Relaxed structures from a DFT study of SiMe3(NEt2) adsorbed on bare monoclinic WO3(001)

They can include metastable forms and reference structures, such as a clean host or a free molecule. Learned potentials proposed many of the starting structures, and made any amorphous part.

A slab (C7H19NO96SiW32), relaxed in r2SCAN+rVV10 with the first 64 atoms held:
156
Lattice="10.4162 0 0 -0.0416 10.4161 0 0 0 37" pbc="T T F"
O 4.424 1.112 5
O 9.318 1.441 5.007
O 9.612 6.32 5
O 4.089 6.649 5.007
W 4.149 1.048 6.661
W 9.277 1.123 6.662
O 8.126 4.812 6.746
O 2.88 4.854 6.699
W 4.048 6.331 6.662
W 9.336 6.256 6.661
O 2.897 10.02 6.746
O 8.067 10.062 6.699
O 2.665 2.281 6.782
O 5.561 5.127 6.781
O 7.852 7.489 6.782
O 0.332 10.335 6.781
O 7.856 2.3 7.171
O 0.109 2.528 7.24
O 5.28 2.561 7.194
O 0.368 5.108 7.168
O 2.628 7.508 7.171
O 5.297 7.737 7.24
O 0.051 7.769 7.194
O 5.555 10.316 7.168
W 1.564 3.659 7.407
W 6.673 3.763 7.408
W 6.751 8.867 7.407
W 1.444 8.971 7.408
O 9.296 0.739 8.964
O 3.805 1.02 8.976
O 4.067 5.947 8.964
O 8.992 6.228 8.976
O 1.916 3.687 9.095
O 6.723 4.072 9.104
O 7.103 8.895 9.095
O 1.494 9.28 9.104
W 4.215 0.994 10.665
W 9.344 1.102 10.664
O 0.459 2.131 10.727
O 5.624 2.179 10.667
O 8.207 2.538 10.728
O 0.05 4.708 10.725
W 9.402 6.202 10.665
W 4.115 6.31 10.664
O 5.646 7.339 10.727
O 0.395 7.387 10.667
O 2.978 7.746 10.728
O 5.237 9.916 10.725
O 3.039 2.491 11.233
O 5.211 4.751 11.222
O 2.626 5.152 11.223
O 8.226 7.699 11.233
O -0.018 9.959 11.222
O 7.813 10.36 11.223
W 1.601 3.622 11.293
W 6.707 3.693 11.293
O 7.883 5.107 11.284
W 6.788 8.83 11.293
W 1.478 8.902 11.293
O 2.654 10.315 11.284
O 4.554 1.029 12.857
O 9.432 1.367 12.868
O 9.741 6.237 12.857
O 4.203 6.575 12.868
O 6.738 3.257 12.978
O 1.206 3.588 12.988
O 1.509 8.468 12.978
O 6.393 8.8 12.99
W 9.464 0.929 14.554
W 4.156 0.989 14.553
O 2.724 2.131 14.622
O 3.067 4.715 14.554
O 8.323 4.675 14.617
O 5.739 5.09 14.627
W 4.229 6.131 14.55
W 9.345 6.197 14.551
O 7.911 7.339 14.612
O 3.095 9.883 14.622
O 8.256 9.932 14.571
O 0.514 10.301 14.633
O 7.968 2.092 15.117
O 5.297 2.494 15.12
O 0.496 5.132 15.109
O 2.733 7.295 15.105
O 0.064 7.708 15.12
O 5.677 10.335 15.117
O 0.131 2.453 15.175
W 6.819 3.52 15.178
W 1.542 3.623 15.184
O 5.314 7.655 15.175
W 1.59 8.727 15.185
W 6.726 8.825 15.173
O 4.194 5.764 16.731
O 9.059 6.131 16.74
O 9.472 0.587 16.752
O 3.854 0.935 16.756
O 1.946 3.602 16.875
O 6.867 3.892 16.879
O 7.133 8.783 16.864
O 1.653 9.082 16.887
W 4.206 0.944 18.445
W 4.24 6.068 18.429
W 9.401 6.154 18.431
W 9.482 0.874 18.454
O 5.66 2.086 18.625
O 8.314 2.349 18.644
O 5.673 7.248 18.645
O 0.442 7.29 18.624
O 0.487 2.06 18.686
O 0.164 4.712 18.703
O 3.103 7.549 18.698
O 5.339 9.905 18.656
O 7.973 10.217 19.015
O 3.113 2.348 19.078
O 5.369 4.708 19.062
O 2.808 5.026 19.095
O 8.057 4.997 19.123
O 8.309 7.554 19.056
W 6.798 8.739 19.142
O 0.144 9.904 19.059
O 2.824 10.199 19.15
W 1.62 3.544 19.198
W 6.883 3.517 19.157
W 1.65 8.719 19.189
O 6.881 3.222 20.823
O 6.545 8.711 20.819
H 8.603 0.896 20.897
O 1.368 3.505 20.87
O 1.614 8.427 20.855
H 5.798 0.807 21.065
H 10.309 0.853 21.468
H 9.39 2.381 21.495
C 9.322 1.299 21.616
H 4.288 0.145 21.739
C 5.098 0.862 21.901
H 4.672 1.867 21.929
H 8.155 8.867 22.631
H 6.109 9.884 23.147
C 5.832 0.509 23.203
Si 8.64 0.807 23.302
H 5.871 3.091 23.27
H 9.735 9.059 23.385
C 8.687 9.369 23.44
N 6.99 1.337 23.487
H 7.552 3.341 23.644
C 6.693 2.708 23.88
H 5.118 0.58 24.034
H 0.328 1.344 24.444
H 8.281 9.012 24.39
C 9.699 1.616 24.612
H 9.642 2.705 24.588
C 6.347 2.842 25.362
H 9.423 1.282 25.614
H 5.487 2.223 25.622
H 6.099 3.878 25.601
H 7.188 2.535 25.985

A slab (C7H19NO96SiW32), relaxed in r2SCAN+rVV10 with the first 64 atoms held:
156
Lattice="10.4162 0 0 -0.0416 10.4161 0 0 0 37" pbc="T T F"
O 4.424 1.112 5
O 9.318 1.441 5.007
O 9.612 6.32 5
O 4.089 6.649 5.007
W 4.149 1.048 6.661
W 9.277 1.123 6.662
O 8.126 4.812 6.746
O 2.88 4.854 6.699
W 4.048 6.331 6.662
W 9.336 6.256 6.661
O 2.897 10.02 6.746
O 8.067 10.062 6.699
O 2.665 2.281 6.782
O 5.561 5.127 6.781
O 7.852 7.489 6.782
O 0.332 10.335 6.781
O 7.856 2.3 7.171
O 0.109 2.528 7.24
O 5.28 2.561 7.194
O 0.368 5.108 7.168
O 2.628 7.508 7.171
O 5.297 7.737 7.24
O 0.051 7.769 7.194
O 5.555 10.316 7.168
W 1.564 3.659 7.407
W 6.673 3.763 7.408
W 6.751 8.867 7.407
W 1.444 8.971 7.408
O 9.296 0.739 8.964
O 3.805 1.02 8.976
O 4.067 5.947 8.964
O 8.992 6.228 8.976
O 1.916 3.687 9.095
O 6.723 4.072 9.104
O 7.103 8.895 9.095
O 1.494 9.28 9.104
W 4.215 0.994 10.665
W 9.344 1.102 10.664
O 0.459 2.131 10.727
O 5.624 2.179 10.667
O 8.207 2.538 10.728
O 0.05 4.708 10.725
W 9.402 6.202 10.665
W 4.115 6.31 10.664
O 5.646 7.339 10.727
O 0.395 7.387 10.667
O 2.978 7.746 10.728
O 5.237 9.916 10.725
O 3.039 2.491 11.233
O 5.211 4.751 11.222
O 2.626 5.152 11.223
O 8.226 7.699 11.233
O -0.018 9.959 11.222
O 7.813 10.36 11.223
W 1.601 3.622 11.293
W 6.707 3.693 11.293
O 7.883 5.107 11.284
W 6.788 8.83 11.293
W 1.478 8.902 11.293
O 2.654 10.315 11.284
O 4.554 1.029 12.857
O 9.432 1.367 12.868
O 9.741 6.237 12.857
O 4.203 6.575 12.868
O 6.74 3.258 12.978
O 1.206 3.589 12.988
O 1.511 8.466 12.978
O 6.394 8.795 12.989
W 9.463 0.924 14.551
W 4.157 0.991 14.551
O 2.722 2.131 14.617
O 3.07 4.717 14.558
O 8.326 4.676 14.627
O 5.745 5.091 14.63
W 4.234 6.131 14.551
W 9.349 6.197 14.555
O 7.916 7.34 14.632
O 3.096 9.883 14.618
O 8.255 9.928 14.559
O 0.514 10.298 14.63
O 7.967 2.088 15.11
O 5.294 2.498 15.114
O 0.498 5.13 15.108
O 2.74 7.295 15.112
O 0.071 7.705 15.122
O 5.678 10.339 15.105
O 0.13 2.449 15.181
W 6.821 3.517 15.182
W 1.542 3.619 15.181
O 5.318 7.655 15.178
W 1.596 8.726 15.181
W 6.726 8.83 15.178
O 9.446 0.562 16.736
O 3.862 0.938 16.745
O 4.219 5.76 16.739
O 9.077 6.128 16.76
O 1.953 3.598 16.872
O 6.867 3.866 16.886
O 7.118 8.822 16.872
O 1.658 9.093 16.882
W 9.49 0.858 18.435
W 4.193 0.96 18.438
W 4.261 6.061 18.437
W 9.397 6.163 18.457
O 5.664 2.079 18.645
O 0.445 7.303 18.604
O 0.49 2.049 18.667
O 8.336 2.342 18.692
O 0.166 4.704 18.674
O 5.667 7.26 18.672
O 3.104 7.546 18.683
O 5.337 9.924 18.696
O 8.287 7.583 19.005
O 3.115 2.357 19.064
O 5.371 4.697 19.072
O 2.807 5.03 19.1
O 8.036 4.995 19.103
O 0.149 9.908 19.056
O 2.826 10.206 19.138
O 7.99 10.243 19.079
W 6.892 3.5 19.184
W 1.608 3.557 19.18
W 1.665 8.708 19.168
W 6.792 8.771 19.167
O 1.342 3.5 20.85
O 1.632 8.411 20.835
O 6.569 8.705 20.846
O 6.889 3.225 20.854
H 9.363 6.864 20.909
H 9.503 5.098 21.26
H 0.529 6.149 21.339
H 9.188 9.319 21.348
C 9.869 6.097 21.507
H 8.746 0.444 22.073
H -0.007 10.363 22.077
C 9.382 10.007 22.171
H 7.063 7.08 22.724
H 7.239 5.4 23.219
Si 9.417 6.511 23.287
C 7.564 6.421 23.436
H 1.294 9.242 23.472
C 9.149 9.304 23.512
H 8.096 9.027 23.587
H 1.552 7.529 23.659
N 9.961 8.113 23.694
C 0.942 8.362 24.02
H 9.959 4.262 24.103
H 0.925 5.321 24.342
H 9.352 10.007 24.33
C 10.252 5.271 24.403
H 7.221 6.676 24.441
H 9.962 5.411 25.446
C 1.172 8.555 25.517
H 2.222 8.778 25.717
H 0.572 9.381 25.902
H 0.898 7.653 26.067

A slab (C7H19NO96SiW32), relaxed in r2SCAN+rVV10 with the first 64 atoms held:
156
Lattice="10.4162 0 0 -0.0416 10.4161 0 0 0 37" pbc="T T F"
O 4.424 1.112 5
O 9.318 1.441 5.007
O 9.612 6.32 5
O 4.089 6.649 5.007
W 4.149 1.048 6.661
W 9.277 1.123 6.662
O 8.126 4.812 6.746
O 2.88 4.854 6.699
W 4.048 6.331 6.662
W 9.336 6.256 6.661
O 2.897 10.02 6.746
O 8.067 10.062 6.699
O 2.665 2.281 6.782
O 5.561 5.127 6.781
O 7.852 7.489 6.782
O 0.332 10.335 6.781
O 7.856 2.3 7.171
O 0.109 2.528 7.24
O 5.28 2.561 7.194
O 0.368 5.108 7.168
O 2.628 7.508 7.171
O 5.297 7.737 7.24
O 0.051 7.769 7.194
O 5.555 10.316 7.168
W 1.564 3.659 7.407
W 6.673 3.763 7.408
W 6.751 8.867 7.407
W 1.444 8.971 7.408
O 9.296 0.739 8.964
O 3.805 1.02 8.976
O 4.067 5.947 8.964
O 8.992 6.228 8.976
O 1.916 3.687 9.095
O 6.723 4.072 9.104
O 7.103 8.895 9.095
O 1.494 9.28 9.104
W 4.215 0.994 10.665
W 9.344 1.102 10.664
O 0.459 2.131 10.727
O 5.624 2.179 10.667
O 8.207 2.538 10.728
O 0.05 4.708 10.725
W 9.402 6.202 10.665
W 4.115 6.31 10.664
O 5.646 7.339 10.727
O 0.395 7.387 10.667
O 2.978 7.746 10.728
O 5.237 9.916 10.725
O 3.039 2.491 11.233
O 5.211 4.751 11.222
O 2.626 5.152 11.223
O 8.226 7.699 11.233
O -0.018 9.959 11.222
O 7.813 10.36 11.223
W 1.601 3.622 11.293
W 6.707 3.693 11.293
O 7.883 5.107 11.284
W 6.788 8.83 11.293
W 1.478 8.902 11.293
O 2.654 10.315 11.284
O 4.554 1.029 12.857
O 9.432 1.367 12.868
O 9.741 6.237 12.857
O 4.203 6.575 12.868
O 6.739 3.257 12.977
O 1.205 3.59 12.989
O 1.509 8.465 12.979
O 6.393 8.796 12.988
W 9.46 0.923 14.55
W 4.157 0.989 14.551
O 2.722 2.129 14.613
O 3.069 4.721 14.563
O 8.324 4.676 14.626
O 5.745 5.091 14.625
W 4.236 6.133 14.551
W 9.345 6.197 14.555
O 7.915 7.34 14.625
O 3.095 9.882 14.615
O 8.253 9.925 14.555
O 0.511 10.297 14.629
O 7.964 2.088 15.108
O 5.292 2.498 15.116
O 0.492 5.127 15.116
O 2.74 7.297 15.116
O 0.071 7.703 15.124
O 5.68 10.339 15.108
O 0.128 2.446 15.178
W 6.819 3.517 15.183
W 1.54 3.617 15.174
O 5.319 7.657 15.177
W 1.594 8.726 15.178
W 6.728 8.83 15.183
O 9.425 0.556 16.732
O 3.868 0.925 16.743
O 4.241 5.774 16.739
O 9.048 6.142 16.761
O 1.956 3.582 16.863
O 6.867 3.872 16.885
O 7.127 8.815 16.876
O 1.653 9.101 16.879
W 4.207 0.949 18.435
W 9.477 0.861 18.429
W 4.261 6.071 18.438
W 9.396 6.157 18.452
O 0.482 2.047 18.643
O 5.66 2.086 18.634
O 0.159 4.7 18.641
O 0.438 7.307 18.586
O 8.326 2.339 18.695
O 5.669 7.266 18.682
O 3.096 7.551 18.663
O 5.348 9.924 18.704
O 2.795 5.021 19.042
O 3.113 2.346 19.062
W 1.613 3.547 19.147
O 5.365 4.702 19.077
O 8.039 4.99 19.117
O 8.295 7.567 19.055
W 1.659 8.717 19.148
O 0.145 9.916 19.054
O 2.828 10.202 19.134
O 7.996 10.237 19.101
W 6.884 3.508 19.189
W 6.808 8.759 19.193
O 1.336 3.513 20.818
O 1.623 8.404 20.814
O 6.863 3.225 20.856
H 0.112 6.53 20.902
O 6.555 8.699 20.865
H 3.184 6.268 21.091
H 9.766 4.966 21.344
C 9.857 6.022 21.603
H 8.87 6.493 21.577
H 4.551 7.168 21.805
C 3.832 6.36 21.966
H 4.389 5.429 22.086
H 2.891 3.996 22.834
H 2.534 7.675 23.054
H 0.468 8.678 23.094
C 2.958 6.68 23.183
Si 0.189 6.214 23.325
N 1.868 5.742 23.396
H 1.37 3.741 23.641
C 2.263 4.365 23.653
C 0.029 8.002 23.83
H 9.385 8.254 23.912
H 9.57 4.085 24.133
H 3.598 6.721 24.075
C 9.621 5.12 24.476
H 8.594 5.491 24.523
H 0.496 8.194 24.798
C 2.998 4.18 24.979
H 3.944 4.723 24.997
H 3.223 3.123 25.133
H 10.024 5.126 25.491
H 2.387 4.53 25.813

A slab (C7H19NO96SiW32), relaxed in r2SCAN+rVV10 with the first 64 atoms held:
156
Lattice="10.4162 0 0 -0.0416 10.4161 0 0 0 37" pbc="T T F"
O 4.424 1.112 5
O 9.318 1.441 5.007
O 9.612 6.32 5
O 4.089 6.649 5.007
W 4.149 1.048 6.661
W 9.277 1.123 6.662
O 8.126 4.812 6.746
O 2.88 4.854 6.699
W 4.048 6.331 6.662
W 9.336 6.256 6.661
O 2.897 10.02 6.746
O 8.067 10.062 6.699
O 2.665 2.281 6.782
O 5.561 5.127 6.781
O 7.852 7.489 6.782
O 0.332 10.335 6.781
O 7.856 2.3 7.171
O 0.109 2.528 7.24
O 5.28 2.561 7.194
O 0.368 5.108 7.168
O 2.628 7.508 7.171
O 5.297 7.737 7.24
O 0.051 7.769 7.194
O 5.555 10.316 7.168
W 1.564 3.659 7.407
W 6.673 3.763 7.408
W 6.751 8.867 7.407
W 1.444 8.971 7.408
O 9.296 0.739 8.964
O 3.805 1.02 8.976
O 4.067 5.947 8.964
O 8.992 6.228 8.976
O 1.916 3.687 9.095
O 6.723 4.072 9.104
O 7.103 8.895 9.095
O 1.494 9.28 9.104
W 4.215 0.994 10.665
W 9.344 1.102 10.664
O 0.459 2.131 10.727
O 5.624 2.179 10.667
O 8.207 2.538 10.728
O 0.05 4.708 10.725
W 9.402 6.202 10.665
W 4.115 6.31 10.664
O 5.646 7.339 10.727
O 0.395 7.387 10.667
O 2.978 7.746 10.728
O 5.237 9.916 10.725
O 3.039 2.491 11.233
O 5.211 4.751 11.222
O 2.626 5.152 11.223
O 8.226 7.699 11.233
O -0.018 9.959 11.222
O 7.813 10.36 11.223
W 1.601 3.622 11.293
W 6.707 3.693 11.293
O 7.883 5.107 11.284
W 6.788 8.83 11.293
W 1.478 8.902 11.293
O 2.654 10.315 11.284
O 4.554 1.029 12.857
O 9.432 1.367 12.868
O 9.741 6.237 12.857
O 4.203 6.575 12.868
O 6.737 3.255 12.977
O 1.204 3.593 12.989
O 1.508 8.465 12.978
O 6.389 8.802 12.988
W 9.334 6.201 14.55
W 9.462 0.926 14.553
W 4.15 0.992 14.55
O 2.721 2.133 14.612
O 3.065 4.72 14.556
O 8.319 4.676 14.617
O 5.743 5.087 14.624
W 4.236 6.132 14.55
O 7.907 7.346 14.605
O 3.091 9.882 14.617
O 8.25 9.932 14.563
O 0.509 10.295 14.636
O 7.967 2.091 15.111
O 5.293 2.495 15.122
O 0.483 5.13 15.12
O 2.738 7.291 15.108
O 0.065 7.701 15.124
O 5.672 10.338 15.119
O 0.132 2.449 15.179
W 6.818 3.516 15.185
W 1.538 3.628 15.176
O 5.316 7.655 15.175
W 1.592 8.72 15.179
W 6.723 8.834 15.18
O 9.436 0.576 16.744
O 3.842 0.935 16.75
O 4.236 5.761 16.734
O 9.002 6.149 16.738
O 1.959 3.604 16.865
O 6.872 3.876 16.887
O 7.129 8.802 16.871
O 1.663 9.075 16.881
W 9.497 0.858 18.446
W 4.178 0.956 18.441
W 4.277 6.059 18.434
W 9.359 6.165 18.425
O 0.49 2.067 18.633
O 5.646 2.09 18.638
O 0.155 4.723 18.64
O 0.42 7.287 18.602
O 8.321 2.337 18.685
O 5.669 7.27 18.674
O 3.102 7.533 18.69
O 5.343 9.933 18.691
O 0.164 9.899 19.013
O 3.096 2.352 19.072
W 1.6 3.577 19.146
O 5.385 4.706 19.078
O 2.817 5.026 19.079
O 8.06 4.981 19.147
O 8.288 7.559 19.07
O 2.826 10.185 19.141
O 7.997 10.226 19.069
W 6.892 3.483 19.19
W 1.659 8.683 19.159
W 6.791 8.778 19.185
O 1.31 3.541 20.816
O 1.589 8.402 20.828
H 10.011 1.683 20.888
O 6.866 3.183 20.855
O 6.54 8.743 20.857
H 9.8 10.398 21.445
H 1.71 0.554 21.481
H 8.494 1.124 21.636
C 9.582 1.022 21.65
H 2.898 1.814 21.727
H 3.862 9.953 21.785
C 2.374 0.988 22.229
C 3.355 10.359 22.663
H 10.076 4.025 22.779
H 2.869 9.531 23.181
H 4.162 0.367 23.315
N 1.559 1.507 23.312
Si 10.232 1.615 23.301
H 3.864 3.133 23.273
H 8.594 3.435 23.54
H 2.403 4.105 23.472
C 9.686 3.381 23.568
C 3.062 3.389 23.966
C 2.277 2.151 24.399
H 10.012 3.783 24.53
H 9.747 9.906 24.499
C 9.541 0.54 24.666
H 8.452 0.63 24.712
H 3.514 3.867 24.837
H 2.958 1.433 24.874
H 1.552 2.434 25.167
H 9.938 0.827 25.643

A slab (C7H19NO96SiW32), relaxed in r2SCAN+rVV10 with the first 64 atoms held:
156
Lattice="10.4162 0 0 -0.0416 10.4161 0 0 0 37" pbc="T T F"
O 4.424 1.112 5
O 9.318 1.441 5.007
O 9.612 6.32 5
O 4.089 6.649 5.007
W 4.149 1.048 6.661
W 9.277 1.123 6.662
O 8.126 4.812 6.746
O 2.88 4.854 6.699
W 4.048 6.331 6.662
W 9.336 6.256 6.661
O 2.897 10.02 6.746
O 8.067 10.062 6.699
O 2.665 2.281 6.782
O 5.561 5.127 6.781
O 7.852 7.489 6.782
O 0.332 10.335 6.781
O 7.856 2.3 7.171
O 0.109 2.528 7.24
O 5.28 2.561 7.194
O 0.368 5.108 7.168
O 2.628 7.508 7.171
O 5.297 7.737 7.24
O 0.051 7.769 7.194
O 5.555 10.316 7.168
W 1.564 3.659 7.407
W 6.673 3.763 7.408
W 6.751 8.867 7.407
W 1.444 8.971 7.408
O 9.296 0.739 8.964
O 3.805 1.02 8.976
O 4.067 5.947 8.964
O 8.992 6.228 8.976
O 1.916 3.687 9.095
O 6.723 4.072 9.104
O 7.103 8.895 9.095
O 1.494 9.28 9.104
W 4.215 0.994 10.665
W 9.344 1.102 10.664
O 0.459 2.131 10.727
O 5.624 2.179 10.667
O 8.207 2.538 10.728
O 0.05 4.708 10.725
W 9.402 6.202 10.665
W 4.115 6.31 10.664
O 5.646 7.339 10.727
O 0.395 7.387 10.667
O 2.978 7.746 10.728
O 5.237 9.916 10.725
O 3.039 2.491 11.233
O 5.211 4.751 11.222
O 2.626 5.152 11.223
O 8.226 7.699 11.233
O -0.018 9.959 11.222
O 7.813 10.36 11.223
W 1.601 3.622 11.293
W 6.707 3.693 11.293
O 7.883 5.107 11.284
W 6.788 8.83 11.293
W 1.478 8.902 11.293
O 2.654 10.315 11.284
O 4.554 1.029 12.857
O 9.432 1.367 12.868
O 9.741 6.237 12.857
O 4.203 6.575 12.868
O 6.744 3.264 12.98
O 1.211 3.594 13.007
O 1.51 8.472 12.979
O 6.373 8.803 12.984
W 9.44 0.909 14.548
W 9.323 6.232 14.547
O 8.244 9.916 14.522
W 4.164 0.998 14.554
O 2.718 2.134 14.616
O 3.065 4.714 14.564
O 8.323 4.683 14.641
O 5.738 5.093 14.64
W 4.233 6.144 14.555
O 7.882 7.342 14.566
O 3.09 9.888 14.633
O 0.504 10.299 14.642
O 7.968 2.088 15.107
O 5.297 2.501 15.099
W 1.526 3.627 15.109
O 0.493 5.12 15.109
O 2.727 7.292 15.101
O 0.061 7.707 15.102
O 5.679 10.345 15.116
O 0.137 2.456 15.169
W 6.826 3.529 15.189
O 5.304 7.662 15.181
W 1.597 8.736 15.191
W 6.718 8.834 15.171
O 9.413 0.536 16.706
O 3.878 0.94 16.734
O 4.207 5.785 16.731
O 9.011 6.209 16.697
O 7.164 8.8 16.848
O 1.945 3.595 16.878
O 6.853 3.851 16.899
O 1.649 9.064 16.898
W 4.204 0.908 18.43
W 9.444 0.852 18.404
W 4.265 6.103 18.429
W 9.351 6.184 18.389
O 0.44 2.116 18.585
O 0.207 4.77 18.57
O 5.654 7.314 18.636
O 5.403 9.949 18.633
O 8.28 2.305 18.711
O 0.386 7.342 18.697
O 5.608 2.117 18.767
W 1.643 3.556 18.832
O 3.067 7.517 18.772
O 3.05 2.336 19.003
O 5.409 4.772 19.117
O 2.828 4.986 19.06
O 8.105 4.966 19.099
O 8.262 7.535 19.093
O 0.194 9.991 19.093
O 8.035 10.2 19.105
W 6.857 3.506 19.214
W 1.626 8.711 19.24
W 6.795 8.757 19.203
O 2.881 10.173 19.181
O 1.307 3.526 20.726
O 6.939 3.295 20.91
H 10.128 5.274 20.917
O 1.584 8.454 20.926
O 6.517 8.727 20.88
H 10.25 0.914 21.273
H 8.906 2.086 21.36
H 8.23 6.869 21.508
H 8.723 4.527 21.665
C 9.538 5.23 21.833
C 9.796 1.714 21.874
Si 0.715 2.961 22.096
H 1.77 5.58 22.07
H 9.788 7.375 22.131
C 9.021 6.604 22.211
H 9.487 1.247 22.811
H 2.363 1.375 22.809
N 0.061 4.593 22.844
C 1.254 5.48 23.023
C 2.059 2.347 23.211
H 2.94 2.989 23.195
H 8.579 6.632 23.209
H 0.924 6.461 23.357
H 8.333 2.921 23.592
H 7.704 4.555 23.684
H 1.915 5.041 23.768
C 8.405 3.857 24.139
H 1.749 2.184 24.244
C 9.814 4.412 24.185
H 9.817 5.391 24.67
H 0.059 3.766 24.767
H 8.081 3.675 25.165

A slab (C7H19NO96SiW32), relaxed in r2SCAN+rVV10 with the first 64 atoms held:
156
Lattice="10.4162 0 0 -0.0416 10.4161 0 0 0 37" pbc="T T F"
O 4.424 1.112 5
O 9.318 1.441 5.007
O 9.612 6.32 5
O 4.089 6.649 5.007
W 4.149 1.048 6.661
W 9.277 1.123 6.662
O 8.126 4.812 6.746
O 2.88 4.854 6.699
W 4.048 6.331 6.662
W 9.336 6.256 6.661
O 2.897 10.02 6.746
O 8.067 10.062 6.699
O 2.665 2.281 6.782
O 5.561 5.127 6.781
O 7.852 7.489 6.782
O 0.332 10.335 6.781
O 7.856 2.3 7.171
O 0.109 2.528 7.24
O 5.28 2.561 7.194
O 0.368 5.108 7.168
O 2.628 7.508 7.171
O 5.297 7.737 7.24
O 0.051 7.769 7.194
O 5.555 10.316 7.168
W 1.564 3.659 7.407
W 6.673 3.763 7.408
W 6.751 8.867 7.407
W 1.444 8.971 7.408
O 9.296 0.739 8.964
O 3.805 1.02 8.976
O 4.067 5.947 8.964
O 8.992 6.228 8.976
O 1.916 3.687 9.095
O 6.723 4.072 9.104
O 7.103 8.895 9.095
O 1.494 9.28 9.104
W 4.215 0.994 10.665
W 9.344 1.102 10.664
O 0.459 2.131 10.727
O 5.624 2.179 10.667
O 8.207 2.538 10.728
O 0.05 4.708 10.725
W 9.402 6.202 10.665
W 4.115 6.31 10.664
O 5.646 7.339 10.727
O 0.395 7.387 10.667
O 2.978 7.746 10.728
O 5.237 9.916 10.725
O 3.039 2.491 11.233
O 5.211 4.751 11.222
O 2.626 5.152 11.223
O 8.226 7.699 11.233
O -0.018 9.959 11.222
O 7.813 10.36 11.223
W 1.601 3.622 11.293
W 6.707 3.693 11.293
O 7.883 5.107 11.284
W 6.788 8.83 11.293
W 1.478 8.902 11.293
O 2.654 10.315 11.284
O 4.554 1.029 12.857
O 9.432 1.367 12.868
O 9.741 6.237 12.857
O 4.203 6.575 12.868
O 6.74 3.257 12.977
O 1.205 3.591 12.989
O 1.51 8.465 12.978
O 6.393 8.796 12.988
W 9.46 0.923 14.551
W 4.157 0.99 14.551
O 2.723 2.13 14.613
O 3.069 4.721 14.563
O 8.324 4.676 14.625
O 5.745 5.09 14.624
W 4.237 6.132 14.551
W 9.345 6.197 14.554
O 7.914 7.341 14.624
O 3.095 9.882 14.615
O 8.253 9.926 14.556
O 0.511 10.297 14.629
O 7.965 2.088 15.109
O 5.293 2.498 15.116
O 0.492 5.128 15.116
O 2.741 7.297 15.116
O 0.071 7.703 15.123
O 5.68 10.339 15.109
O 0.128 2.447 15.177
W 6.819 3.517 15.184
W 1.54 3.618 15.175
O 5.319 7.657 15.176
W 1.594 8.726 15.179
W 6.728 8.831 15.184
O 9.429 0.557 16.733
O 3.867 0.927 16.743
O 4.243 5.772 16.736
O 9.046 6.142 16.758
O 1.953 3.583 16.865
O 6.867 3.873 16.886
O 7.128 8.815 16.876
O 1.652 9.098 16.88
W 9.476 0.862 18.43
W 4.203 0.95 18.435
W 4.26 6.072 18.435
W 9.39 6.157 18.449
O 5.657 2.091 18.637
O 0.163 4.707 18.65
O 0.435 7.308 18.593
O 0.479 2.053 18.652
O 8.323 2.338 18.694
O 5.668 7.271 18.683
O 3.095 7.549 18.663
O 5.354 9.93 18.705
O 2.801 5.019 19.043
O 3.11 2.345 19.064
O 5.372 4.709 19.081
O 8.045 4.988 19.118
O 8.294 7.566 19.056
W 1.655 8.716 19.149
O 0.15 9.921 19.058
O 2.832 10.199 19.132
O 8.001 10.234 19.103
W 1.61 3.548 19.151
W 6.88 3.506 19.191
W 6.804 8.76 19.195
O 1.343 3.519 20.825
O 1.626 8.404 20.817
O 6.865 3.225 20.859
H 0.098 6.536 20.923
O 6.553 8.7 20.868
H 3.175 6.262 21.107
H 9.784 4.968 21.39
C 9.855 6.029 21.634
H 8.859 6.479 21.599
H 4.549 7.162 21.805
C 3.827 6.36 21.978
H 4.38 5.428 22.106
H 2.861 4.025 22.852
H 2.551 7.701 23.061
H 0.493 8.721 23.058
C 2.963 6.702 23.194
Si 0.179 6.271 23.346
N 1.861 5.779 23.415
H 1.331 3.786 23.647
C 2.234 4.397 23.669
C 0.049 8.07 23.812
H 9.409 8.338 23.893
H 3.603 6.737 24.087
H 9.563 4.172 24.236
C 9.62 5.217 24.543
H 8.595 5.594 24.586
H 0.522 8.277 24.774
C 2.956 4.199 25
H 3.911 4.727 25.023
H 3.161 3.139 25.154
H 10.032 5.257 25.553
H 2.345 4.559 25.83
